Relaxed structures from a DFT study of O on C's site in C (Fd-3m)

They can include metastable forms and reference structures, such as a clean host or a free molecule. Learned potentials proposed many of the starting structures, and made any amorphous part.

A periodic cell (C255O), relaxed in HSE06:
256
Lattice="-7.0913 7.0913 7.0913 7.0913 -7.0913 7.0913 7.0913 7.0913 -7.0913" pbc="T T T"
C 7.087 5.321 -5.319
C 6.203 4.432 -4.432
C 4.432 6.205 -4.432
C 3.544 3.546 -3.545
C 7.091 3.546 -3.546
C 5.318 5.318 -3.545
C 3.55 7.095 -3.546
C 7.086 7.095 -3.545
C 2.659 2.661 -2.657
C 4.432 4.432 -2.659
C 7.978 4.433 -2.662
C 2.666 6.213 -2.659
C 6.204 6.205 -2.659
C 4.434 7.979 -2.659
C 2.66 9.749 -2.66
C 3.545 1.773 -1.774
C 5.319 3.543 -1.775
C 8.872 3.543 -1.779
C 1.781 3.552 -1.768
C 3.548 5.321 -1.772
C 7.091 5.317 -1.773
C 1.776 7.095 -1.772
C 5.318 7.091 -1.771
C 3.546 8.864 -1.773
C 2.66 0.888 -0.886
C 0.909 2.661 -0.863
C 4.433 2.658 -0.888
C 7.984 2.657 -0.893
C 2.664 4.435 -0.884
C 6.206 4.426 -0.891
C 0.889 6.212 -0.883
C 4.433 6.204 -0.886
C 7.977 6.203 -0.885
C 2.658 7.98 -0.887
C 6.202 7.977 -0.883
C 3.545 0.004 -0.003
C 1.783 1.775 0.011
C 5.32 1.772 -0.002
C 8.875 1.772 -0.012
C 3.548 3.543 0
C 7.095 3.541 -0.005
C 0.004 3.552 0.009
C 1.774 5.32 0.002
C 5.318 5.308 -0.006
C 8.865 5.316 -0.002
C 0 7.095 0.004
C 3.545 7.092 0.002
C 7.086 7.086 0.003
C 1.761 8.866 -0.011
C 5.314 8.863 0.004
C 2.656 -0.879 0.884
C 6.205 -0.882 0.884
C 13.294 -0.887 0.886
C 0.886 0.888 0.888
C 4.433 0.888 0.885
C 7.984 0.886 0.879
C 11.525 0.886 0.883
C -0.885 2.661 0.887
C 2.665 2.658 0.893
C 6.208 2.656 0.883
C 9.757 2.657 0.879
C 0.888 4.435 0.892
C 4.432 4.423 0.884
C 7.981 4.425 0.883
C -0.887 6.213 0.894
C 2.659 6.203 0.887
C 6.203 6.185 0.876
C 0.885 7.98 0.886
C 4.431 7.979 0.89
C -0.888 9.749 0.888
C 2.636 9.752 0.864
C 0.881 11.526 0.884
C 3.54 -1.758 1.768
C 7.089 -1.77 1.775
C 10.636 -1.775 1.773
C 1.769 0.004 1.773
C 5.319 0.003 1.771
C 8.866 0.001 1.77
C 12.409 0 1.772
C -0.002 1.773 1.773
C 3.548 1.772 1.776
C 7.095 1.771 1.768
C 10.639 1.772 1.769
C -1.772 3.546 1.772
C 1.772 3.543 1.776
C 5.32 3.539 1.771
C 8.868 3.541 1.769
C 0 5.321 1.776
C 3.541 5.304 1.769
C 7.094 5.306 1.77
C -1.774 7.095 1.778
C 1.774 7.092 1.773
C 5.312 7.052 1.758
C -0.001 8.864 1.774
C 3.528 8.882 1.756
C -1.775 10.634 1.776
C 1.764 10.643 1.769
C 6.2 -2.653 2.664
C 9.749 -2.658 2.662
C 2.636 -2.631 2.658
C 0.878 -0.878 2.66
C 4.43 -0.88 2.658
C 7.98 -0.882 2.659
C -0.889 0.888 2.66
C 2.657 0.888 2.661
C 6.207 0.887 2.657
C 9.753 0.887 2.657
C -2.658 2.659 2.658
C 0.884 2.658 2.661
C 4.433 2.655 2.661
C 7.981 2.656 2.656
C -0.887 4.432 2.66
C 2.656 4.423 2.66
C 6.206 4.421 2.657
C 9.754 4.426 2.658
C -2.66 6.205 2.66
C 0.886 6.204 2.661
C 4.425 6.176 2.653
C 7.988 6.185 2.661
C 6.199 7.87 2.665
C -0.887 7.979 2.662
C 2.662 7.979 2.659
C -2.661 9.75 2.661
C 0.885 9.752 2.657
C 3.532 -3.52 3.53
C 1.76 -1.758 3.544
C 5.318 -1.766 3.546
C 8.876 -1.758 3.548
C 3.543 0.003 3.547
C 7.092 0.003 3.545
C -1.773 1.774 3.546
C 1.77 1.772 3.548
C 5.318 1.771 3.546
C 8.866 1.772 3.544
C -3.544 3.543 3.544
C -0.003 3.543 3.547
C 3.543 3.539 3.548
C 7.093 3.539 3.544
C -1.773 5.319 3.546
C 1.766 5.308 3.546
C 5.318 5.299 3.546
C 8.87 5.308 3.545
C 0.001 7.091 3.546
C 3.529 7.052 3.54
O 5.318 8.528 3.546
C -1.773 8.865 3.546
C 1.776 8.863 3.542
C 7.103 -3.52 3.562
C 7.106 7.052 3.552
C 4.436 -2.652 4.428
C 7.999 -2.631 4.434
C 2.656 -0.882 4.433
C 6.205 -0.88 4.433
C 0.883 0.887 4.435
C 4.429 0.887 4.435
C 7.978 0.888 4.431
C -0.889 2.659 4.434
C 2.655 2.656 4.436
C 6.203 2.655 4.431
C -2.66 4.432 4.431
C 0.881 4.426 4.434
C 4.429 4.421 4.434
C 7.98 4.424 4.431
C -0.887 6.205 4.432
C 2.648 6.185 4.431
C 6.211 6.176 4.439
C 4.437 7.87 4.427
C -2.66 7.979 4.43
C 0.889 7.977 4.43
C -0.886 9.75 4.431
C 2.672 9.75 4.415
C 6.36 -4.263 4.588
C 7.108 -5.3 5.336
C 5.334 -3.52 5.331
C 3.547 -1.77 5.317
C 7.096 -1.758 5.324
C 1.77 0.001 5.322
C 5.317 0.003 5.32
C -0.004 1.772 5.322
C 3.54 1.771 5.323
C 7.088 1.772 5.316
C -1.774 3.546 5.319
C 1.768 3.541 5.323
C 5.316 3.539 5.321
C 8.863 3.543 5.316
C -3.547 5.321 5.315
C -0.001 5.317 5.319
C 3.542 5.306 5.322
C 7.095 5.304 5.322
C -1.773 7.095 5.314
C 1.775 7.086 5.314
C 5.324 7.052 5.334
C 0.003 8.863 5.316
C 3.58 8.861 5.283
C 6.205 -6.203 6.202
C 4.449 -4.433 6.191
C 2.663 -2.66 6.201
C 6.206 -2.631 6.227
C 4.431 -0.882 6.208
C 2.651 0.886 6.212
C 6.203 0.888 6.206
C -2.662 2.661 6.205
C 0.879 2.657 6.212
C 4.428 2.656 6.209
C 7.971 2.658 6.199
C -4.435 4.435 6.2
C -0.89 4.433 6.206
C 2.655 4.425 6.209
C 6.203 4.424 6.208
C -2.66 6.213 6.197
C 0.887 6.203 6.205
C 4.433 6.185 6.215
C 7.976 6.203 6.204
C -0.885 7.978 6.202
C 2.676 7.972 6.188
C 7.091 -7.091 7.09
C 5.322 -5.319 7.087
C 3.552 -3.548 7.083
C 5.32 -1.758 7.104
C 3.542 0.001 7.094
C 1.76 1.772 7.103
C 5.316 1.772 7.094
C -0.007 3.543 7.1
C 3.541 3.541 7.096
C 7.088 3.543 7.091
C -3.551 3.552 7.083
C -5.321 5.32 7.09
C -1.775 5.333 7.079
C 1.771 5.316 7.093
C 5.317 5.308 7.098
C 0.002 7.092 7.089
C 3.55 7.086 7.089
C 4.434 -2.658 7.977
C 2.658 -0.888 7.978
C 0.869 0.881 7.995
C 4.429 0.887 7.981
C -0.904 2.658 7.992
C 2.652 2.657 7.985
C 0.881 4.431 7.982
C 4.43 4.426 7.982
C -2.661 4.46 7.956
C 2.659 6.203 7.977
C 3.545 -1.775 8.864
C 1.769 -0.005 8.869
C -0.036 1.769 8.9
C 3.541 1.772 8.867
C 1.763 3.543 8.871
C -1.789 3.571 8.852
C -2.815 2.828 9.595
C 2.655 0.886 9.753
C 0.872 2.658 9.768
C 3.544 0 10.637
C 1.768 1.772 10.641
C 2.658 -0.887 11.522
C 0.883 0.888 11.524
C 1.77 0.001 12.41

A periodic cell (C255O, charge -1, net moment 1 μB), relaxed in HSE06:
256
Lattice="-7.0913 7.0913 7.0913 7.0913 -7.0913 7.0913 7.0913 7.0913 -7.0913" pbc="T T T"
C 7.085 5.325 -5.324
C 6.201 4.437 -4.436
C 9.728 4.442 -4.43
C 3.549 3.548 -3.546
C 7.083 3.548 -3.547
C 10.594 3.56 -3.54
C 5.317 5.322 -3.548
C 8.852 5.325 -3.546
C 3.552 7.099 -3.546
C 2.666 2.661 -2.658
C 6.199 2.659 -2.66
C 9.718 2.666 -2.652
C 4.433 4.434 -2.66
C 7.968 4.436 -2.659
C 2.671 6.216 -2.661
C 6.203 6.208 -2.66
C 4.435 7.981 -2.659
C 2.659 9.75 -2.659
C 3.549 1.772 -1.77
C 7.083 1.771 -1.77
C 10.594 1.778 -1.758
C 5.318 3.544 -1.775
C 8.848 3.55 -1.769
C 1.788 3.551 -1.768
C 3.55 5.323 -1.772
C 7.088 5.319 -1.775
C 1.775 7.094 -1.773
C 5.319 7.093 -1.772
C 3.545 8.865 -1.771
C 2.665 0.886 -0.881
C 6.201 0.883 -0.881
C 9.728 0.888 -0.877
C 0.92 2.654 -0.861
C 4.433 2.658 -0.884
C 7.968 2.659 -0.883
C 2.666 4.434 -0.884
C 6.202 4.427 -0.891
C 9.749 4.431 -0.887
C 0.887 6.208 -0.886
C 4.434 6.205 -0.887
C 2.657 7.979 -0.887
C 4.431 9.748 -0.882
C 2.657 11.523 -0.885
C 3.547 -0.003 0.004
C 7.085 -0.005 0.006
C 10.632 0.006 -0.005
C 1.794 1.777 0.018
C 5.317 1.771 0.004
C 8.852 1.772 0.007
C 0.007 3.547 0.006
C 3.55 3.546 0.005
C 7.088 3.544 0.001
C 1.773 5.319 0
C 5.321 5.308 -0.01
C 3.545 7.092 0.003
C 1.756 8.865 -0.011
C 5.317 8.86 0.007
C 3.538 10.631 0.003
C 2.658 -0.888 0.888
C 6.203 -0.896 0.896
C 9.749 -0.885 0.885
C 13.295 -0.877 0.877
C 0.89 0.89 0.885
C 4.434 0.883 0.892
C 7.972 0.885 0.891
C 11.524 0.89 0.88
C -0.885 2.661 0.884
C 2.671 2.658 0.898
C 6.203 2.658 0.889
C 9.75 2.659 0.885
C 0.887 4.432 0.89
C 4.434 4.432 0.887
C 7.979 4.428 0.886
C -0.89 6.211 0.893
C 2.655 6.205 0.886
C 6.204 6.186 0.867
C 0.873 7.978 0.881
C 4.43 7.979 0.892
C 2.629 9.748 0.869
C 0.878 11.528 0.882
C 3.489 8.861 1.746
C 3.54 -1.778 1.779
C 7.088 -1.784 1.783
C 10.639 -1.769 1.77
C 1.771 0 1.773
C 5.318 -0.005 1.778
C 8.862 0 1.773
C 12.409 0.004 1.768
C 0 1.774 1.771
C 3.552 1.773 1.781
C 7.088 1.771 1.776
C 10.637 1.773 1.77
C -1.773 3.543 1.771
C 1.775 3.545 1.776
C 5.319 3.546 1.775
C 8.867 3.543 1.772
C -0.005 5.317 1.775
C 3.545 5.321 1.773
C 7.098 5.313 1.771
C -1.774 7.094 1.776
C 1.752 7.086 1.767
C 5.34 7.081 1.762
C -0.009 8.866 1.77
C 1.756 10.64 1.768
C 2.62 7.967 2.649
C 6.208 -2.681 2.681
C 9.757 -2.654 2.659
C 0.88 -0.882 2.658
C 4.433 -0.893 2.663
C 7.981 -0.888 2.663
C 11.525 -0.881 2.656
C -0.887 0.889 2.657
C 2.66 0.885 2.661
C 6.205 0.884 2.662
C 9.751 0.888 2.658
C -2.657 2.657 2.659
C 0.886 2.658 2.66
C 4.435 2.659 2.663
C 7.978 2.659 2.659
C -0.889 4.429 2.66
C 2.657 4.431 2.661
C 6.206 4.434 2.658
C -2.659 6.204 2.661
C 0.873 6.199 2.659
C 4.43 6.21 2.661
C -0.893 7.979 2.661
C 4.301 9.734 2.662
C 0.872 9.753 2.657
C 5.319 -1.783 3.55
C 8.885 -1.755 3.55
C -0.003 0.003 3.545
C 3.546 -0.003 3.546
C 7.092 -0.002 3.547
C -1.771 1.773 3.546
C 1.773 1.772 3.546
C 5.32 1.773 3.546
C 8.864 1.773 3.545
C -3.541 3.54 3.546
C -0.004 3.541 3.547
C 3.545 3.547 3.546
C 7.091 3.548 3.545
C -1.775 5.315 3.548
C 1.756 5.307 3.547
C 5.317 5.326 3.542
C -3.543 7.09 3.547
C -0.009 7.088 3.548
C 3.489 7.064 3.543
O 4.899 8.806 3.487
C -1.775 8.865 3.546
C 1.749 8.863 3.545
C 7.119 -3.538 3.578
C 4.436 -2.671 4.433
C 8.011 -2.634 4.427
C 2.659 -0.888 4.432
C 6.207 -0.889 4.434
C 0.886 0.886 4.432
C 4.434 0.886 4.43
C 7.977 0.887 4.431
C -0.888 2.657 4.434
C 2.659 2.659 4.432
C 6.204 2.661 4.43
C -2.659 4.428 4.435
C 0.877 4.425 4.434
C 4.431 4.437 4.429
C 7.979 4.435 4.429
C -4.427 6.202 4.434
C -0.891 6.2 4.436
C 2.629 6.187 4.43
C 6.204 6.225 4.413
C -2.659 7.975 4.436
C 0.872 7.975 4.434
C 4.301 7.981 4.415
C 6.378 -4.292 4.572
C 7.119 -5.286 5.327
C 5.355 -3.543 5.322
C 3.549 -1.778 5.317
C 7.098 -1.768 5.32
C 1.776 -0.001 5.316
C 5.319 -0.002 5.316
C 0 1.772 5.321
C 3.55 1.773 5.313
C 7.087 1.774 5.314
C -1.774 3.542 5.323
C 1.77 3.544 5.32
C 8.861 3.547 5.317
C 5.317 3.55 5.315
C -3.544 5.315 5.322
C -0.006 5.312 5.324
C 3.538 5.321 5.313
C 7.088 5.331 5.31
C -5.314 7.095 5.317
C -1.775 7.086 5.324
C 1.756 7.086 5.322
C 5.314 7.135 5.275
C 6.208 -6.183 6.184
C 4.436 -4.432 6.193
C 6.202 -2.641 6.223
C 0.888 -0.887 6.201
C 4.435 -0.887 6.205
C -0.886 0.885 6.207
C 2.668 0.887 6.197
C 6.202 0.887 6.202
C 0.887 2.656 6.208
C 4.433 2.662 6.201
C 7.969 2.661 6.198
C -0.889 4.423 6.215
C 2.657 4.433 6.205
C 6.202 4.441 6.196
C -2.659 6.196 6.214
C 0.878 6.2 6.21
C 4.427 6.226 6.183
C 7.088 -7.081 7.08
C 5.319 -5.314 7.081
C 3.549 -3.547 7.086
C 1.775 -1.774 7.09
C 5.323 -1.761 7.103
C 0.006 -0.002 7.086
C 3.55 -0.001 7.087
C 7.086 0.002 7.09
C 1.789 1.771 7.079
C 5.317 1.775 7.088
C -0.003 3.537 7.104
C 3.547 3.549 7.088
C 7.085 3.551 7.085
C -5.322 5.321 7.089
C -1.774 5.304 7.106
C 1.769 5.316 7.094
C 5.317 5.333 7.077
C 4.435 -2.659 7.977
C 2.666 -0.889 7.975
C 0.915 0.889 7.957
C 4.433 0.888 7.977
C -0.887 2.64 7.998
C 2.664 2.661 7.975
C 6.2 2.663 7.973
C -2.664 4.41 7.999
C 0.886 4.427 7.985
C 4.432 4.441 7.969
C 3.55 -1.777 8.863
C 1.788 -0.004 8.86
C 0.028 1.756 8.857
C 3.548 1.774 8.863
C -1.777 3.502 8.908
C 1.777 3.544 8.868
C 5.316 3.551 8.859
C -0.713 0.739 9.603
C 4.432 2.663 9.748
C 2.668 -2.667 9.751
C 0.915 -0.907 9.753
C 2.665 0.887 9.751
C 0.893 2.66 9.757
C 1.789 -1.785 10.635
C 0.028 -0.007 10.62
C 1.779 1.774 10.638
C 0.893 0.892 11.524
C 0.886 -0.88 13.291

A periodic cell (C255O, charge +1, net moment 1 μB), relaxed in DD-r2SCAN (17.3% exact exchange):
256
Lattice="-7.0913 7.0913 7.0913 7.0913 -7.0913 7.0913 7.0913 7.0913 -7.0913" pbc="T T T"
C 7.09 5.319 -5.32
C 6.203 4.433 -4.434
C 4.432 6.206 -4.433
C 7.979 6.202 -4.433
C 3.546 3.547 -3.545
C 7.089 3.545 -3.547
C 5.318 5.319 -3.547
C 8.866 5.314 -3.544
C 3.549 7.096 -3.547
C 7.092 7.089 -3.546
C 2.662 2.662 -2.656
C 4.433 4.432 -2.66
C 7.978 4.43 -2.661
C 2.666 6.213 -2.66
C 6.205 6.203 -2.661
C 4.433 7.98 -2.661
C 3.546 1.772 -1.771
C 7.089 1.771 -1.773
C 5.318 3.543 -1.775
C 8.864 3.544 -1.774
C 1.786 3.553 -1.765
C 3.548 5.32 -1.774
C 7.091 5.316 -1.775
C 1.773 7.095 -1.774
C 5.318 7.09 -1.776
C 3.544 8.865 -1.776
C 2.66 0.888 -0.883
C 6.203 0.884 -0.885
C 0.914 2.665 -0.857
C 4.433 2.658 -0.886
C 7.978 2.657 -0.888
C 2.666 4.435 -0.883
C 6.205 4.427 -0.891
C 0.888 6.213 -0.883
C 4.432 6.203 -0.891
C 7.978 6.202 -0.889
C 2.656 7.979 -0.891
C 6.204 7.975 -0.89
C 4.429 9.75 -0.89
C 2.655 11.525 -0.889
C 3.545 -0.002 0.001
C 7.09 -0.002 0.001
C 10.637 0.001 -0.002
C 1.786 1.775 0.015
C 5.318 1.771 0.001
C 8.866 1.774 -0.004
C 3.548 3.544 0.002
C 7.091 3.543 -0.002
C 0.007 3.553 0.014
C 1.773 5.32 0.002
C 5.317 5.31 -0.008
C 8.864 5.317 -0.001
C -0.003 7.095 0.002
C 3.54 7.087 -0.008
C 7.089 7.087 -0.004
C 1.763 8.863 -0.008
C 5.314 8.861 -0.007
C 3.54 10.635 -0.004
C 1.77 12.411 -0.001
C 2.658 -0.887 0.887
C 6.204 -0.889 0.89
C 9.749 -0.887 0.886
C 13.295 -0.883 0.884
C 0.888 0.888 0.889
C 4.432 0.885 0.888
C 7.979 0.885 0.884
C 11.524 0.888 0.885
C -0.885 2.662 0.891
C 2.666 2.658 0.895
C 6.205 2.657 0.886
C 9.752 2.659 0.884
C 0.888 4.435 0.895
C 4.432 4.427 0.885
C 7.978 4.429 0.884
C -0.889 6.213 0.895
C 2.656 6.202 0.885
C 6.204 6.188 0.87
C 0.88 7.979 0.885
C 4.424 7.971 0.87
C 2.641 9.751 0.87
C 0.883 11.525 0.884
C 5.307 7.062 1.744
C 3.516 8.854 1.744
C 3.545 -1.775 1.774
C 7.09 -1.776 1.777
C 10.637 -1.772 1.772
C 1.773 -0.002 1.774
C 5.318 -0.002 1.774
C 8.864 0.001 1.772
C 12.41 0.001 1.772
C 0 1.772 1.775
C 3.549 1.771 1.778
C 7.092 1.772 1.771
C 10.637 1.774 1.772
C -1.774 3.547 1.775
C 1.773 3.544 1.777
C 5.318 3.542 1.772
C 8.864 3.545 1.771
C -0.003 5.32 1.777
C 3.54 5.31 1.769
C 7.089 5.314 1.769
C -1.776 7.096 1.778
C 1.763 7.087 1.769
C -0.005 8.865 1.772
C 1.767 10.635 1.769
C 6.201 7.918 2.6
C 4.371 9.748 2.6
C 6.206 -2.663 2.674
C 9.751 -2.657 2.661
C 4.433 -0.888 2.661
C 7.979 -0.884 2.661
C -0.886 0.886 2.659
C 2.659 0.885 2.661
C 6.205 0.886 2.659
C 9.751 0.888 2.658
C 0.885 2.658 2.662
C 4.433 2.657 2.662
C 7.977 2.659 2.658
C -0.889 4.432 2.662
C 2.656 4.427 2.661
C 6.204 4.428 2.657
C 9.747 4.434 2.658
C -2.662 6.206 2.661
C 0.88 6.203 2.661
C 4.424 6.188 2.653
C 7.971 6.208 2.654
C -0.89 7.98 2.662
C 2.641 7.971 2.653
C 0.881 9.75 2.657
C 2.661 11.518 2.654
O 5.163 8.71 3.392
C 5.32 -1.773 3.549
C 8.877 -1.759 3.548
C 3.545 -0.002 3.547
C 7.091 0.002 3.546
C -1.773 1.773 3.545
C 1.772 1.771 3.547
C 5.318 1.772 3.547
C 8.863 1.774 3.544
C -0.003 3.543 3.547
C 3.544 3.542 3.547
C 7.09 3.545 3.545
C 10.634 3.547 3.545
C -1.776 5.319 3.547
C 1.763 5.31 3.546
C 5.314 5.311 3.543
C 8.858 5.322 3.547
C -0.005 7.09 3.547
C 3.516 7.062 3.536
C -1.775 8.865 3.547
C 1.765 8.861 3.543
C 7.114 -3.521 3.568
C 7.074 7.1 3.553
C 3.553 10.621 3.553
C 4.445 -2.663 4.435
C 8.005 -2.63 4.439
C 2.661 -0.889 4.433
C 6.207 -0.883 4.435
C 0.886 0.884 4.432
C 4.43 0.886 4.434
C 7.977 0.888 4.431
C -0.889 2.658 4.432
C 2.657 2.657 4.434
C 6.203 2.659 4.431
C 9.748 2.661 4.43
C -2.663 4.433 4.432
C 0.88 4.427 4.434
C 4.429 4.428 4.433
C 7.974 4.433 4.43
C -0.89 6.203 4.434
C 2.641 6.188 4.433
C 6.199 6.202 4.428
C 4.371 7.918 4.43
C -2.661 7.977 4.434
C 0.881 7.975 4.433
C -0.888 9.749 4.431
C 2.656 9.746 4.428
C 6.373 -4.263 4.602
C 7.114 -5.297 5.343
C 5.339 -3.521 5.343
C 3.548 -1.776 5.319
C 7.098 -1.759 5.327
C 1.772 -0.002 5.319
C 5.317 0.002 5.32
C -0.001 1.771 5.318
C 3.543 1.772 5.321
C 7.088 1.774 5.317
C -1.775 3.545 5.318
C 1.769 3.543 5.32
C 5.316 3.545 5.319
C 8.861 3.547 5.317
C -3.549 5.319 5.319
C -0.004 5.316 5.32
C 3.54 5.314 5.317
C 7.089 5.32 5.318
C -1.775 7.089 5.321
C 1.767 7.087 5.317
C 5.324 7.1 5.303
C 3.553 8.871 5.303
C 6.206 -6.191 6.202
C 4.445 -4.429 6.202
C 2.661 -2.661 6.204
C 6.21 -2.63 6.234
C 4.432 -0.884 6.208
C 2.656 0.885 6.208
C 6.202 0.888 6.205
C 0.883 2.657 6.207
C 4.429 2.659 6.206
C 7.972 2.66 6.2
C -0.89 4.43 6.207
C 2.655 4.429 6.207
C 6.202 4.433 6.203
C -2.662 6.202 6.208
C 0.883 6.202 6.207
C 4.425 6.208 6.2
C 2.661 7.972 6.2
C 7.09 -7.088 7.089
C 5.32 -5.316 7.092
C 3.548 -3.546 7.089
C 5.319 -1.759 7.106
C 3.543 0.001 7.093
C 1.767 1.774 7.095
C 5.315 1.774 7.092
C -0.002 3.544 7.093
C 3.542 3.545 7.092
C 7.088 3.547 7.09
C -1.773 5.314 7.095
C 1.77 5.317 7.093
C 5.318 5.322 7.087
C 4.432 -2.657 7.98
C 2.657 -0.887 7.978
C 0.88 0.881 7.981
C 4.429 0.888 7.979
C -0.892 2.654 7.976
C 2.655 2.659 7.981
C 6.201 2.661 7.977
C -2.666 4.427 7.981
C 0.884 4.43 7.981
C 4.429 4.434 7.976
C 3.543 -1.772 8.865
C 1.769 0.001 8.866
C -0.017 1.78 8.874
C 3.543 1.774 8.866
C -1.767 3.53 8.874
C 1.769 3.545 8.868
C 5.317 3.547 8.863
C 4.43 -4.431 9.75
C 2.657 0.888 9.753
C 0.882 2.662 9.765
C 4.43 2.66 9.751
C 3.543 0.001 10.638
C 1.771 1.776 10.64
C 2.655 -0.883 11.524
C 0.882 0.901 11.527
C 1.769 0.003 12.41
C 0.884 -0.884 13.295
